Relaxed crystal structures

Ni2PdSe2 (I4/mmm), relaxed in r2SCAN:
{"group": "I4/mmm", "cell": {"a": 10.494, "c": 5.657}, "sites": [["Ni", "16k", 0.1533, 0.6533, 0.25], ["Pd", "2a", 0, 0, 0], ["Pd", "2b", 0, 0, 0.5], ["Pd", "4c", 0, 0.5, 0], ["Se", "8h", 0.3299, 0.3299, 0], ["Se", "8i", 0.2459, 0, 0]]}

VCo3Ni (Cm), relaxed in r2SCAN:
{"group": "Cm", "cell": {"a": 7.94, "b": 3.578, "c": 5.619, "beta": 135.99}, "sites": [["V", "2a", 0, 0, 0], ["Ni", "2a", 0.4029, 0, 0.1995], ["Co", "2a", 0.5943, 0, 0.7869], ["Co", "2a", 0.1926, 0, 0.5993], ["Co", "2a", 0.8034, 0, 0.3954]]}

NiPd3Zn (I4mm), relaxed in r2SCAN:
{"group": "I4mm", "cell": {"a": 2.863, "c": 16.767}, "sites": [["Zn", "2a", 0, 0, 0], ["Pd", "2a", 0, 0, 0.599], ["Ni", "2a", 0, 0, 0.1966], ["Pd", "2a", 0, 0, 0.7882], ["Pd", "2a", 0, 0, 0.4042]]}

Ni3Pt5Zn2 (Cmmm), relaxed in r2SCAN:
{"group": "Cmmm", "cell": {"a": 19.5, "b": 3.901, "c": 3.554}, "sites": [["Ni", "2a", 0, 0, 0], ["Ni", "4g", 0.2015, 0, 0], ["Zn", "4g", 0.3993, 0, 0], ["Pt", "2c", 0.5, 0, 0.5], ["Pt", "4h", 0.1003, 0, 0.5], ["Pt", "4h", 0.2985, 0, 0.5]]}

Ni2Pd2Be (I4/mmm), relaxed in r2SCAN:
{"group": "I4/mmm", "cell": {"a": 2.725, "c": 15.787}, "sites": [["Be", "2a", 0, 0, 0], ["Pd", "4e", 0, 0, 0.4097], ["Ni", "4e", 0, 0, 0.2057]]}

CoNi3Ga (Cmmm), relaxed in r2SCAN:
{"group": "Cmmm", "cell": {"a": 17.791, "b": 3.455, "c": 3.613}, "sites": [["Ni", "2a", 0, 0, 0], ["Ni", "2c", 0.5, 0, 0.5], ["Ga", "4h", 0.0987, 0, 0.5], ["Ni", "4g", 0.3996, 0, 0], ["Co", "4g", 0.2042, 0, 0], ["Ni", "4h", 0.2982, 0, 0.5]]}

NiPd3Be (P4mm), relaxed in r2SCAN:
{"group": "P4mm", "cell": {"a": 2.742, "c": 16.758}, "sites": [["Pd", "1a", 0, 0, 0], ["Ni", "1b", 0.5, 0.5, 0.103], ["Pd", "1a", 0, 0, 0.2042], ["Pd", "1b", 0.5, 0.5, 0.3275], ["Be", "1a", 0, 0, 0.4118], ["Pd", "1b", 0.5, 0.5, 0.496], ["Pd", "1a", 0, 0, 0.6213], ["Be", "1b", 0.5, 0.5, 0.7047], ["Pd", "1a", 0, 0, 0.7905], ["Ni", "1b", 0.5, 0.5, 0.8973]]}

NiPd3Zn (P4/nmm), relaxed in r2SCAN:
{"group": "P4/nmm", "origin": 2, "cell": {"a": 2.844, "c": 16.93}, "sites": [["Ni", "2c", 0.25, 0.25, 0.0381], ["Pd", "2c", 0.25, 0.25, 0.8666], ["Pd", "2c", 0.25, 0.25, 0.2491], ["Zn", "2c", 0.25, 0.25, 0.6546], ["Pd", "2c", 0.25, 0.25, 0.4418]]}

NiPd3Zn (Cmmm), relaxed in r2SCAN:
{"group": "Cmmm", "cell": {"a": 18.906, "b": 3.925, "c": 3.726}, "sites": [["Ni", "2a", 0, 0, 0], ["Ni", "2c", 0.5, 0, 0.5], ["Pd", "4h", 0.0941, 0, 0.5], ["Pd", "4g", 0.4082, 0, 0], ["Zn", "4g", 0.1947, 0, 0], ["Pd", "4h", 0.2992, 0, 0.5]]}

NiPd3Zn (P4/nmm), relaxed in r2SCAN:
{"group": "P4/nmm", "origin": 2, "cell": {"a": 2.878, "c": 33.074}, "sites": [["Ni", "2c", 0.25, 0.25, 0.0195], ["Ni", "2c", 0.25, 0.25, 0.9428], ["Pd", "2c", 0.25, 0.25, 0.1038], ["Pd", "2c", 0.25, 0.25, 0.8393], ["Pd", "2c", 0.25, 0.25, 0.2185], ["Zn", "2c", 0.25, 0.25, 0.7335], ["Pd", "2c", 0.25, 0.25, 0.315], ["Pd", "2c", 0.25, 0.25, 0.6262], ["Zn", "2c", 0.25, 0.25, 0.4222], ["Pd", "2c", 0.25, 0.25, 0.5295]]}
